Relaxed structures from a DFT study of these cases:
- GeH4 adsorbed on amorphous Si3N4 with 4.3 NH2 and 4.3 NH per nm²
- the reaction GeH4 → GeH3* + H* (with the H going to the surface's N, opening one of the surface's Si-N bonds) on amorphous Si3N4 with 4.3 NH2 and 4.3 NH per nm²
- the reaction N-H* + GeH4 → N-GeH3* + H2 on amorphous Si3N4 with 4.3 NH2 and 4.3 NH per nm²

They can include metastable forms and reference structures, such as a clean host or a free molecule. Learned potentials proposed many of the starting structures, and made any amorphous part.

A slab (GeH32N46Si31), relaxed in r2SCAN+rVV10 with the first 39 atoms held:
110
Lattice="10.7284 0 0 0.5929 10.8538 0 0 0 27.5" pbc="T T F"
H 2.188 4.547 6
H 5.754 2.33 6.18
H 10.494 4.26 6.169
H 3.997 7.335 6.398
H 6.981 8.052 6.418
H 3.483 2.948 6.589
H 6.258 10.457 6.727
H 5.228 4.858 6.786
Si 1.007 4.578 6.898
H 1.956 8.568 7.009
H 10.335 1.802 7.178
N 3.734 6.919 7.282
Si 5.192 1.868 7.478
N 3.711 2.662 7.536
N 8.811 6.255 7.483
H 2.967 10.382 7.474
N 5.474 0.144 7.553
H 8.732 0.884 7.606
H 11.187 8.916 7.608
N 0.959 6.191 7.706
Si 7.428 7.49 7.714
N 8.138 0.096 7.828
Si 4.791 5.75 7.882
Si 2.231 7.385 7.867
N 10.335 8.554 8.019
N 1.193 3.546 8.276
Si 10.277 6.88 8.401
N 3.258 10.443 8.433
Si 10.619 2.415 8.501
N 6.178 6.616 8.522
Si 6.696 0.455 8.708
N 6.376 2.136 8.84
Si 2.89 3.427 8.774
Si 9.291 9.658 8.783
Si 8.696 4.95 8.914
N 7.897 8.588 8.904
N 9.094 3.269 8.985
N 3.942 4.813 9.137
N 2.371 7.853 9.543
Si 2.262 0.795 9.616
N 0.54 1.137 9.561
Si 3.486 9.261 9.629
Si 7.496 3.029 9.837
N 9.801 5.962 9.786
N 7.274 4.741 9.892
N 3.076 2.262 9.998
N 4.98 8.627 10
Si 6.639 8.917 10.041
Si 6.425 6.2 10.216
N 7.103 10.531 10.344
N 9.646 10.522 10.314
Si 3.92 5.097 10.823
N 3.427 10.559 10.807
Si 10.527 0.266 10.897
Si 1.964 7.07 11.103
N 7.037 7.59 11.101
N 5.012 6.285 11.244
N 2.296 5.347 11.276
Si 10.035 5.742 11.447
N 7.787 2.458 11.456
Si 8.426 10.339 11.508
Si 3.655 2.45 11.622
N 4.638 3.792 11.594
Si 4.702 7.945 11.616
N 0.966 9.681 11.61
N 10.524 4.108 11.815
N 11.109 7.052 11.761
N 3.035 7.995 12.142
N 4.741 1.269 12.239
N 10.484 1.355 12.269
Si 9.432 2.771 12.27
Si 4.379 10.706 12.262
Si 1.456 4.259 12.387
Si 10.639 8.576 12.422
N 8.963 8.865 12.369
Si 6.45 1.774 12.54
H 5.089 4.02 12.474
N 8.726 6.022 12.513
Si 7.923 7.512 12.545
N 2.227 2.702 12.585
N 5.262 9.278 12.589
Si 2.146 9.368 12.839
N 7.386 0.389 12.897
Si 1.272 1.401 13.226
H 8.583 5.323 13.234
N 2.944 10.834 13.315
H 5.766 9.117 13.455
H 7.85 10.67 13.719
N 6.191 2.859 13.836
N 9.004 3.195 13.904
N 0.861 8.813 13.876
N 1.536 4.977 13.959
H 4.467 5.784 14.026
H 1.126 5.897 14.049
N 7.059 7.658 14.043
H 6.914 3.458 14.203
H 6.449 6.89 14.3
H 8.561 2.433 14.407
H 5.383 2.754 14.426
H 9.852 3.416 14.419
H 0.973 8.146 14.626
H 1.239 4.377 14.719
N 0.791 1.84 14.833
H 7.653 7.868 14.835
H 10.758 1.275 15.19
H 1.559 1.764 15.49
Ge 4.193 5.485 15.489
H 3.792 4.032 15.693
H 3.143 6.422 16.059
H 5.498 5.712 16.271

A slab (GeH32N46Si31), relaxed in r2SCAN+rVV10 with the first 39 atoms held:
110
Lattice="10.7284 0 0 0.5929 10.8538 0 0 0 27.5" pbc="T T F"
H 2.188 4.547 6
H 5.754 2.33 6.18
H 10.494 4.26 6.169
H 3.997 7.335 6.398
H 6.981 8.052 6.418
H 3.483 2.948 6.589
H 6.258 10.457 6.727
H 5.228 4.858 6.786
Si 1.007 4.578 6.898
H 1.956 8.568 7.009
H 10.335 1.802 7.178
N 3.734 6.919 7.282
Si 5.192 1.868 7.478
N 3.711 2.662 7.536
N 8.811 6.255 7.483
H 2.967 10.382 7.474
N 5.474 0.144 7.553
H 8.732 0.884 7.606
H 11.187 8.916 7.608
N 0.959 6.191 7.706
Si 7.428 7.49 7.714
N 8.138 0.096 7.828
Si 4.791 5.75 7.882
Si 2.231 7.385 7.867
N 10.335 8.554 8.019
N 1.193 3.546 8.276
Si 10.277 6.88 8.401
N 3.258 10.443 8.433
Si 10.619 2.415 8.501
N 6.178 6.616 8.522
Si 6.696 0.455 8.708
N 6.376 2.136 8.84
Si 2.89 3.427 8.774
Si 9.291 9.658 8.783
Si 8.696 4.95 8.914
N 7.897 8.588 8.904
N 9.094 3.269 8.985
N 3.942 4.813 9.137
N 2.371 7.853 9.543
Si 2.263 0.795 9.616
N 0.541 1.138 9.561
Si 3.486 9.261 9.63
Si 7.496 3.029 9.837
N 9.801 5.963 9.786
N 7.275 4.741 9.893
N 3.076 2.263 9.999
N 4.981 8.627 10
Si 6.639 8.917 10.04
Si 6.425 6.2 10.216
N 7.104 10.531 10.344
N 9.647 10.522 10.313
Si 3.92 5.097 10.823
N 3.428 10.56 10.807
Si 10.527 0.267 10.896
Si 1.965 7.069 11.103
N 7.036 7.59 11.102
N 5.012 6.285 11.243
N 2.296 5.346 11.278
Si 10.035 5.742 11.447
N 7.787 2.458 11.456
Si 8.427 10.339 11.508
Si 3.655 2.45 11.622
N 4.637 3.792 11.595
Si 4.703 7.944 11.617
N 0.967 9.681 11.609
N 10.524 4.108 11.814
N 11.11 7.051 11.761
N 3.035 7.995 12.141
N 4.741 1.268 12.239
N 10.484 1.355 12.268
Si 9.432 2.771 12.269
Si 4.379 10.706 12.263
Si 1.456 4.259 12.388
Si 10.64 8.576 12.421
N 8.964 8.865 12.366
Si 6.45 1.772 12.541
H 5.091 4.022 12.473
N 8.726 6.023 12.513
Si 7.925 7.513 12.544
N 2.227 2.702 12.587
N 5.261 9.277 12.59
Si 2.146 9.368 12.839
N 7.386 0.388 12.897
Si 1.271 1.4 13.226
H 8.58 5.321 13.231
N 2.944 10.834 13.315
H 5.771 9.119 13.453
H 7.852 10.67 13.719
N 6.193 2.852 13.841
N 9.004 3.199 13.902
N 0.861 8.812 13.875
N 1.531 4.972 13.962
H 4.471 5.765 14
N 7.067 7.665 14.045
H 1.095 5.879 14.06
H 6.906 3.466 14.2
H 6.459 6.901 14.315
H 8.56 2.44 14.409
H 5.368 2.773 14.413
H 9.85 3.426 14.417
H 0.975 8.142 14.622
H 1.249 4.359 14.718
N 0.789 1.836 14.834
H 7.665 7.886 14.831
H 10.746 1.28 15.182
H 1.552 1.743 15.494
Ge 4.188 5.553 15.477
H 3.79 4.113 15.763
H 3.134 6.52 15.989
H 5.491 5.825 16.25

A slab (GeH32N46Si31), relaxed in r2SCAN+rVV10 with the first 39 atoms held:
110
Lattice="10.7284 0 0 0.5929 10.8538 0 0 0 27.5" pbc="T T F"
H 2.188 4.547 6
H 5.754 2.33 6.18
H 10.494 4.26 6.169
H 3.997 7.335 6.398
H 6.981 8.052 6.418
H 3.483 2.948 6.589
H 6.258 10.457 6.727
H 5.228 4.858 6.786
Si 1.007 4.578 6.898
H 1.956 8.568 7.009
H 10.335 1.802 7.178
N 3.734 6.919 7.282
Si 5.192 1.868 7.478
N 3.711 2.662 7.536
N 8.811 6.255 7.483
H 2.967 10.382 7.474
N 5.474 0.144 7.553
H 8.732 0.884 7.606
H 11.187 8.916 7.608
N 0.959 6.191 7.706
Si 7.428 7.49 7.714
N 8.138 0.096 7.828
Si 4.791 5.75 7.882
Si 2.231 7.385 7.867
N 10.335 8.554 8.019
N 1.193 3.546 8.276
Si 10.277 6.88 8.401
N 3.258 10.443 8.433
Si 10.619 2.415 8.501
N 6.178 6.616 8.522
Si 6.696 0.455 8.708
N 6.376 2.136 8.84
Si 2.89 3.427 8.774
Si 9.291 9.658 8.783
Si 8.696 4.95 8.914
N 7.897 8.588 8.904
N 9.094 3.269 8.985
N 3.942 4.813 9.137
N 2.371 7.853 9.543
Si 2.262 0.795 9.616
N 0.539 1.137 9.561
Si 3.486 9.26 9.629
Si 7.496 3.029 9.837
N 9.802 5.961 9.786
N 7.274 4.74 9.892
N 3.076 2.262 9.998
N 4.98 8.626 9.999
Si 6.639 8.917 10.04
Si 6.423 6.199 10.216
N 7.101 10.531 10.344
N 9.645 10.521 10.315
Si 3.916 5.099 10.823
N 3.427 10.559 10.807
Si 10.525 0.267 10.897
Si 1.962 7.069 11.102
N 7.037 7.588 11.099
N 5.011 6.284 11.247
N 2.29 5.347 11.267
Si 10.038 5.741 11.447
N 7.787 2.458 11.457
Si 8.424 10.34 11.509
Si 3.652 2.449 11.623
N 4.63 3.794 11.598
Si 4.7 7.944 11.615
N 0.965 9.681 11.611
N 10.527 4.11 11.82
N 11.108 7.055 11.761
N 3.033 7.994 12.142
N 4.741 1.27 12.24
N 10.481 1.355 12.269
Si 9.435 2.773 12.271
Si 4.379 10.706 12.261
Si 1.462 4.261 12.393
Si 10.636 8.577 12.422
N 8.958 8.865 12.373
Si 6.448 1.776 12.541
H 5.079 4.028 12.477
N 8.727 6.021 12.511
Si 7.923 7.509 12.541
N 2.223 2.697 12.585
N 5.266 9.278 12.584
Si 2.144 9.367 12.84
N 7.384 0.391 12.898
Si 1.269 1.397 13.226
H 8.585 5.322 13.231
N 2.945 10.832 13.314
H 5.761 9.116 13.454
H 7.845 10.671 13.719
N 6.194 2.862 13.837
N 9.009 3.202 13.905
N 0.856 8.817 13.877
N 1.577 4.975 13.955
N 7.05 7.637 14.041
H 1.195 5.902 14.076
H 6.914 3.471 14.19
H 6.456 6.851 14.278
H 8.573 2.444 14.418
H 5.368 2.793 14.407
H 9.855 3.443 14.414
H 0.956 8.159 14.635
H 1.363 4.382 14.745
H 4.347 6.234 14.743
N 0.784 1.817 14.836
H 7.647 7.832 14.835
H 10.727 1.27 15.167
H 3.781 8.626 15.201
H 1.538 1.696 15.502
Ge 3.887 7.23 15.794
H 2.529 6.803 16.337
H 4.885 7.26 16.949

A slab (GeH32N46Si31), relaxed in r2SCAN+rVV10 with the first 39 atoms held:
110
Lattice="10.7284 0 0 0.5929 10.8538 0 0 0 27.5" pbc="T T F"
H 2.188 4.547 6
H 5.754 2.33 6.18
H 10.494 4.26 6.169
H 3.997 7.335 6.398
H 6.981 8.052 6.418
H 3.483 2.948 6.589
H 6.258 10.457 6.727
H 5.228 4.858 6.786
Si 1.007 4.578 6.898
H 1.956 8.568 7.009
H 10.335 1.802 7.178
N 3.734 6.919 7.282
Si 5.192 1.868 7.478
N 3.711 2.662 7.536
N 8.811 6.255 7.483
H 2.967 10.382 7.474
N 5.474 0.144 7.553
H 8.732 0.884 7.606
H 11.187 8.916 7.608
N 0.959 6.191 7.706
Si 7.428 7.49 7.714
N 8.138 0.096 7.828
Si 4.791 5.75 7.882
Si 2.231 7.385 7.867
N 10.335 8.554 8.019
N 1.193 3.546 8.276
Si 10.277 6.88 8.401
N 3.258 10.443 8.433
Si 10.619 2.415 8.501
N 6.178 6.616 8.522
Si 6.696 0.455 8.708
N 6.376 2.136 8.84
Si 2.89 3.427 8.774
Si 9.291 9.658 8.783
Si 8.696 4.95 8.914
N 7.897 8.588 8.904
N 9.094 3.269 8.985
N 3.942 4.813 9.137
N 2.371 7.853 9.543
Si 2.262 0.795 9.616
N 0.54 1.137 9.56
Si 3.486 9.261 9.629
Si 7.496 3.029 9.837
N 9.801 5.962 9.786
N 7.275 4.741 9.892
N 3.076 2.262 9.999
N 4.981 8.627 10
Si 6.64 8.917 10.041
Si 6.425 6.2 10.216
N 7.103 10.531 10.344
N 9.646 10.523 10.313
Si 3.92 5.097 10.823
N 3.428 10.559 10.807
Si 10.527 0.267 10.896
Si 1.964 7.069 11.103
N 7.037 7.59 11.101
N 5.012 6.285 11.244
N 2.296 5.346 11.277
Si 10.035 5.742 11.447
N 7.787 2.458 11.456
Si 8.426 10.341 11.508
Si 3.655 2.45 11.623
N 4.637 3.792 11.595
Si 4.702 7.945 11.616
N 0.967 9.681 11.609
N 10.523 4.108 11.816
N 11.109 7.052 11.761
N 3.035 7.995 12.141
N 4.741 1.269 12.239
N 10.484 1.355 12.268
Si 9.433 2.77 12.27
Si 4.379 10.706 12.262
Si 1.456 4.259 12.388
Si 10.639 8.577 12.421
N 8.963 8.866 12.368
Si 6.449 1.775 12.541
H 5.088 4.022 12.475
N 8.726 6.023 12.514
Si 7.924 7.513 12.545
N 2.226 2.702 12.587
N 5.262 9.277 12.589
Si 2.146 9.368 12.838
N 7.386 0.39 12.898
Si 1.271 1.4 13.226
H 8.582 5.325 13.234
N 2.944 10.833 13.315
H 5.766 9.117 13.455
H 7.847 10.669 13.718
N 6.19 2.86 13.837
N 9.005 3.191 13.904
N 0.86 8.814 13.875
N 1.534 4.975 13.961
H 4.462 5.81 14.018
N 7.063 7.663 14.045
H 1.107 5.887 14.054
H 6.913 3.457 14.206
H 6.458 6.895 14.311
H 8.569 2.425 14.406
H 5.376 2.764 14.42
H 9.851 3.418 14.418
H 0.973 8.145 14.623
H 1.245 4.368 14.719
N 0.79 1.833 14.834
H 7.659 7.884 14.832
H 10.752 1.27 15.184
H 1.555 1.744 15.493
Ge 4.197 5.531 15.486
H 3.813 4.077 15.713
H 3.139 6.462 16.051
H 5.502 5.784 16.262

A slab (GeH32N46Si31), relaxed in r2SCAN+rVV10 with the first 39 atoms held:
110
Lattice="10.7284 0 0 0.5929 10.8538 0 0 0 27.5" pbc="T T F"
H 2.188 4.547 6
H 5.754 2.33 6.18
H 10.494 4.26 6.169
H 3.997 7.335 6.398
H 6.981 8.052 6.418
H 3.483 2.948 6.589
H 6.258 10.457 6.727
H 5.228 4.858 6.786
Si 1.007 4.578 6.898
H 1.956 8.568 7.009
H 10.335 1.802 7.178
N 3.734 6.919 7.282
Si 5.192 1.868 7.478
N 3.711 2.662 7.536
N 8.811 6.255 7.483
H 2.967 10.382 7.474
N 5.474 0.144 7.553
H 8.732 0.884 7.606
H 11.187 8.916 7.608
N 0.959 6.191 7.706
Si 7.428 7.49 7.714
N 8.138 0.096 7.828
Si 4.791 5.75 7.882
Si 2.231 7.385 7.867
N 10.335 8.554 8.019
N 1.193 3.546 8.276
Si 10.277 6.88 8.401
N 3.258 10.443 8.433
Si 10.619 2.415 8.501
N 6.178 6.616 8.522
Si 6.696 0.455 8.708
N 6.376 2.136 8.84
Si 2.89 3.427 8.774
Si 9.291 9.658 8.783
Si 8.696 4.95 8.914
N 7.897 8.588 8.904
N 9.094 3.269 8.985
N 3.942 4.813 9.137
N 2.371 7.853 9.543
Si 2.263 0.795 9.616
N 0.541 1.138 9.56
Si 3.486 9.261 9.629
Si 7.496 3.03 9.837
N 9.801 5.963 9.787
N 7.275 4.741 9.893
N 3.075 2.263 9.999
N 4.981 8.627 10
Si 6.639 8.917 10.041
Si 6.425 6.2 10.216
N 7.103 10.531 10.344
N 9.646 10.523 10.313
Si 3.92 5.097 10.823
N 3.428 10.559 10.807
Si 10.527 0.267 10.896
Si 1.964 7.07 11.103
N 7.037 7.59 11.101
N 5.012 6.285 11.243
N 2.296 5.346 11.277
Si 10.035 5.742 11.447
N 7.786 2.458 11.457
Si 8.427 10.34 11.508
Si 3.655 2.45 11.623
N 4.636 3.792 11.596
Si 4.703 7.944 11.616
N 0.967 9.681 11.609
N 10.524 4.108 11.815
N 11.11 7.052 11.761
N 3.035 7.995 12.141
N 4.741 1.269 12.239
N 10.484 1.355 12.268
Si 9.433 2.771 12.27
Si 4.379 10.706 12.262
Si 1.456 4.259 12.388
Si 10.639 8.577 12.42
N 8.964 8.866 12.366
Si 6.449 1.774 12.541
H 5.089 4.022 12.475
N 8.726 6.023 12.514
Si 7.924 7.513 12.544
N 2.226 2.702 12.587
N 5.261 9.277 12.59
Si 2.146 9.368 12.838
N 7.386 0.389 12.897
Si 1.271 1.4 13.226
H 8.583 5.324 13.235
N 2.944 10.834 13.315
H 5.77 9.117 13.453
H 7.848 10.669 13.718
N 6.19 2.856 13.838
N 9.004 3.194 13.904
N 0.86 8.814 13.875
N 1.534 4.975 13.961
H 4.469 5.785 14.005
N 7.066 7.666 14.045
H 1.108 5.888 14.054
H 6.906 3.465 14.202
H 6.46 6.901 14.317
H 8.559 2.431 14.405
H 5.374 2.763 14.419
H 9.851 3.412 14.42
H 0.973 8.146 14.623
H 1.242 4.368 14.718
N 0.786 1.829 14.834
H 7.664 7.89 14.831
H 10.746 1.264 15.177
H 1.548 1.735 15.496
Ge 4.197 5.54 15.477
H 3.814 4.091 15.734
H 3.14 6.486 16.016
H 5.503 5.808 16.247

A slab (GeH32N46Si31), relaxed in r2SCAN+rVV10 with the first 39 atoms held:
110
Lattice="10.7284 0 0 0.5929 10.8538 0 0 0 27.5" pbc="T T F"
H 2.188 4.547 6
H 5.754 2.33 6.18
H 10.494 4.26 6.169
H 3.997 7.335 6.398
H 6.981 8.052 6.418
H 3.483 2.948 6.589
H 6.258 10.457 6.727
H 5.228 4.858 6.786
Si 1.007 4.578 6.898
H 1.956 8.568 7.009
H 10.335 1.802 7.178
N 3.734 6.919 7.282
Si 5.192 1.868 7.478
N 3.711 2.662 7.536
N 8.811 6.255 7.483
H 2.967 10.382 7.474
N 5.474 0.144 7.553
H 8.732 0.884 7.606
H 11.187 8.916 7.608
N 0.959 6.191 7.706
Si 7.428 7.49 7.714
N 8.138 0.096 7.828
Si 4.791 5.75 7.882
Si 2.231 7.385 7.867
N 10.335 8.554 8.019
N 1.193 3.546 8.276
Si 10.277 6.88 8.401
N 3.258 10.443 8.433
Si 10.619 2.415 8.501
N 6.178 6.616 8.522
Si 6.696 0.455 8.708
N 6.376 2.136 8.84
Si 2.89 3.427 8.774
Si 9.291 9.658 8.783
Si 8.696 4.95 8.914
N 7.897 8.588 8.904
N 9.094 3.269 8.985
N 3.942 4.813 9.137
N 2.371 7.853 9.543
Si 2.26 0.795 9.615
N 0.538 1.137 9.561
Si 3.485 9.26 9.627
Si 7.496 3.029 9.838
N 9.803 5.96 9.788
N 7.274 4.74 9.892
N 3.076 2.261 9.996
N 4.979 8.624 9.993
Si 6.638 8.917 10.038
Si 6.424 6.199 10.215
N 7.101 10.531 10.344
N 9.643 10.518 10.316
Si 3.916 5.099 10.822
N 3.425 10.558 10.806
Si 10.523 0.267 10.898
Si 1.962 7.07 11.1
N 7.037 7.589 11.097
N 5.012 6.284 11.247
N 2.29 5.348 11.265
N 7.787 2.46 11.459
Si 10.04 5.744 11.451
Si 8.422 10.338 11.511
Si 3.652 2.449 11.621
N 4.629 3.794 11.597
Si 4.699 7.944 11.609
N 0.964 9.683 11.613
N 10.53 4.114 11.834
N 11.108 7.058 11.76
N 3.034 7.995 12.14
N 4.741 1.27 12.236
N 10.479 1.355 12.269
Si 9.434 2.775 12.276
Si 4.381 10.706 12.256
Si 1.469 4.264 12.397
Si 10.636 8.578 12.425
N 8.957 8.864 12.378
Si 6.448 1.776 12.542
H 5.076 4.025 12.479
N 8.729 6.026 12.517
Si 7.918 7.509 12.542
N 2.222 2.694 12.58
N 5.266 9.278 12.574
Si 2.146 9.367 12.837
N 7.381 0.39 12.899
Si 1.269 1.398 13.224
H 8.58 5.321 13.231
N 2.947 10.831 13.315
H 5.79 9.127 13.428
H 7.846 10.674 13.723
N 6.188 2.86 13.838
N 9.003 3.197 13.909
N 0.861 8.816 13.878
N 1.621 4.98 13.954
N 7.025 7.64 14.032
H 1.315 5.935 14.068
H 6.908 3.465 14.2
H 6.356 6.904 14.228
H 8.563 2.436 14.416
H 5.367 2.775 14.414
H 9.849 3.43 14.422
H 0.967 8.151 14.63
N 0.784 1.826 14.832
H 1.373 4.41 14.751
H 7.613 7.759 14.848
H 10.736 1.273 15.173
H 5.418 10.726 15.307
H 3.953 8.704 15.417
H 1.542 1.725 15.497
Ge 4.481 9.905 16.182
H 3.33 10.775 16.662
H 5.262 9.417 17.403

A slab (H28N46Si31), relaxed in r2SCAN+rVV10 with the first 39 atoms held:
105
Lattice="10.7284 0 0 0.5929 10.8538 0 0 0 27.5" pbc="T T F"
H 2.188 4.547 6
H 5.754 2.33 6.18
H 10.494 4.26 6.169
H 3.997 7.335 6.398
H 6.981 8.052 6.418
H 3.483 2.948 6.589
H 6.258 10.457 6.727
H 5.228 4.858 6.786
Si 1.007 4.578 6.898
H 1.956 8.568 7.009
H 10.335 1.802 7.178
N 3.734 6.919 7.282
Si 5.192 1.868 7.478
N 3.711 2.662 7.536
N 8.811 6.255 7.483
H 2.967 10.382 7.474
N 5.474 0.144 7.553
H 8.732 0.884 7.606
H 11.187 8.916 7.608
N 0.959 6.191 7.706
Si 7.428 7.49 7.714
N 8.138 0.096 7.828
Si 4.791 5.75 7.882
Si 2.231 7.385 7.867
N 10.335 8.554 8.019
N 1.193 3.546 8.276
Si 10.277 6.88 8.401
N 3.258 10.443 8.433
Si 10.619 2.415 8.501
N 6.178 6.616 8.522
Si 6.696 0.455 8.708
N 6.376 2.136 8.84
Si 2.89 3.427 8.774
Si 9.291 9.658 8.783
Si 8.696 4.95 8.914
N 7.897 8.588 8.904
N 9.094 3.269 8.985
N 3.942 4.813 9.137
N 2.371 7.853 9.543
Si 2.261 0.795 9.615
N 0.538 1.136 9.561
Si 3.485 9.261 9.629
Si 7.496 3.029 9.837
N 9.803 5.96 9.787
N 7.274 4.74 9.891
N 3.076 2.261 9.997
N 4.979 8.626 10
Si 6.639 8.916 10.04
Si 6.424 6.199 10.215
N 7.101 10.53 10.344
N 9.644 10.519 10.316
Si 3.917 5.099 10.823
N 3.425 10.559 10.807
Si 10.524 0.267 10.897
Si 1.962 7.07 11.101
N 7.04 7.587 11.096
N 5.012 6.284 11.248
N 2.291 5.347 11.267
Si 10.039 5.741 11.449
N 7.788 2.46 11.457
Si 8.423 10.338 11.511
Si 3.653 2.449 11.621
N 4.632 3.793 11.595
Si 4.699 7.944 11.615
N 0.963 9.682 11.612
N 10.53 4.112 11.829
N 11.108 7.055 11.761
N 3.033 7.994 12.142
N 4.741 1.269 12.238
N 10.48 1.354 12.269
Si 9.435 2.774 12.273
Si 4.378 10.706 12.26
Si 1.468 4.263 12.396
Si 10.635 8.577 12.424
N 8.957 8.864 12.378
Si 6.448 1.776 12.539
H 5.079 4.024 12.476
N 8.727 6.02 12.512
Si 7.919 7.506 12.542
N 2.224 2.696 12.581
N 5.263 9.278 12.585
Si 2.144 9.367 12.838
N 7.384 0.392 12.898
Si 1.27 1.398 13.224
H 8.589 5.322 13.234
N 2.944 10.831 13.315
H 5.755 9.116 13.457
H 7.846 10.672 13.719
N 6.193 2.864 13.833
N 9.007 3.196 13.908
N 0.859 8.814 13.877
N 1.604 4.977 13.957
N 7.036 7.632 14.035
H 1.26 5.92 14.07
H 6.918 3.466 14.191
H 6.41 6.869 14.263
H 8.567 2.433 14.412
H 5.376 2.782 14.415
H 9.856 3.42 14.42
H 0.969 8.145 14.625
H 1.354 4.395 14.744
N 0.787 1.828 14.833
H 7.622 7.816 14.839
H 10.751 1.261 15.18
H 1.552 1.738 15.491

A slab (H28N46Si31), relaxed in r2SCAN+rVV10 with the first 39 atoms held:
105
Lattice="10.7284 0 0 0.5929 10.8538 0 0 0 27.5" pbc="T T F"
H 2.188 4.547 6
H 5.754 2.33 6.18
H 10.494 4.26 6.169
H 3.997 7.335 6.398
H 6.981 8.052 6.418
H 3.483 2.948 6.589
H 6.258 10.457 6.727
H 5.228 4.858 6.786
Si 1.007 4.578 6.898
H 1.956 8.568 7.009
H 10.335 1.802 7.178
N 3.734 6.919 7.282
Si 5.192 1.868 7.478
N 3.711 2.662 7.536
N 8.811 6.255 7.483
H 2.967 10.382 7.474
N 5.474 0.144 7.553
H 8.732 0.884 7.606
H 11.187 8.916 7.608
N 0.959 6.191 7.706
Si 7.428 7.49 7.714
N 8.138 0.096 7.828
Si 4.791 5.75 7.882
Si 2.231 7.385 7.867
N 10.335 8.554 8.019
N 1.193 3.546 8.276
Si 10.277 6.88 8.401
N 3.258 10.443 8.433
Si 10.619 2.415 8.501
N 6.178 6.616 8.522
Si 6.696 0.455 8.708
N 6.376 2.136 8.84
Si 2.89 3.427 8.774
Si 9.291 9.658 8.783
Si 8.696 4.95 8.914
N 7.897 8.588 8.904
N 9.094 3.269 8.985
N 3.942 4.813 9.137
N 2.371 7.853 9.543
Si 2.262 0.796 9.616
N 0.54 1.134 9.554
Si 3.483 9.262 9.631
Si 7.498 3.028 9.838
N 9.795 5.968 9.783
N 7.275 4.74 9.895
N 3.073 2.264 10.003
N 4.978 8.627 10
Si 6.638 8.919 10.039
Si 6.425 6.2 10.216
N 7.101 10.532 10.346
N 9.645 10.517 10.317
Si 3.92 5.09 10.826
N 3.426 10.562 10.811
Si 10.533 0.257 10.89
Si 1.964 7.059 11.095
N 7.037 7.592 11.1
N 5.014 6.281 11.247
N 2.294 5.335 11.278
Si 10.032 5.749 11.439
N 7.791 2.455 11.458
Si 8.425 10.342 11.512
Si 3.641 2.448 11.634
N 4.628 3.788 11.608
Si 4.698 7.941 11.613
N 0.971 9.667 11.594
N 11.109 7.057 11.744
N 10.512 4.114 11.787
N 3.033 7.982 12.135
N 4.73 1.269 12.261
N 10.488 1.351 12.258
Si 9.445 2.763 12.264
Si 4.37 10.701 12.271
Si 1.427 4.247 12.385
Si 10.636 8.569 12.423
N 8.96 8.869 12.39
Si 6.45 1.775 12.544
H 5.103 4.006 12.479
N 8.734 6.033 12.515
Si 7.916 7.514 12.546
N 2.206 2.697 12.595
N 5.256 9.273 12.589
Si 2.14 9.339 12.839
N 7.383 0.39 12.902
H 8.543 5.322 13.208
Si 1.262 1.373 13.254
N 2.929 10.805 13.328
H 5.755 9.114 13.459
H 7.844 10.669 13.721
N 6.224 2.9 13.818
N 9.094 3.202 13.914
N 0.892 8.663 13.887
N 1.308 4.882 13.996
N 7.022 7.627 14.034
H 1.077 5.869 14.073
H 7.046 3.355 14.195
H 6.351 6.887 14.21
H 9.847 3.772 14.294
H 8.914 2.424 14.536
H 5.509 2.709 14.502
H 2.118 4.699 14.575
H 0.599 9.276 14.64
N 0.809 1.534 14.905
H 7.612 7.717 14.852
H 0.426 2.41 15.226
H 1.537 1.229 15.536
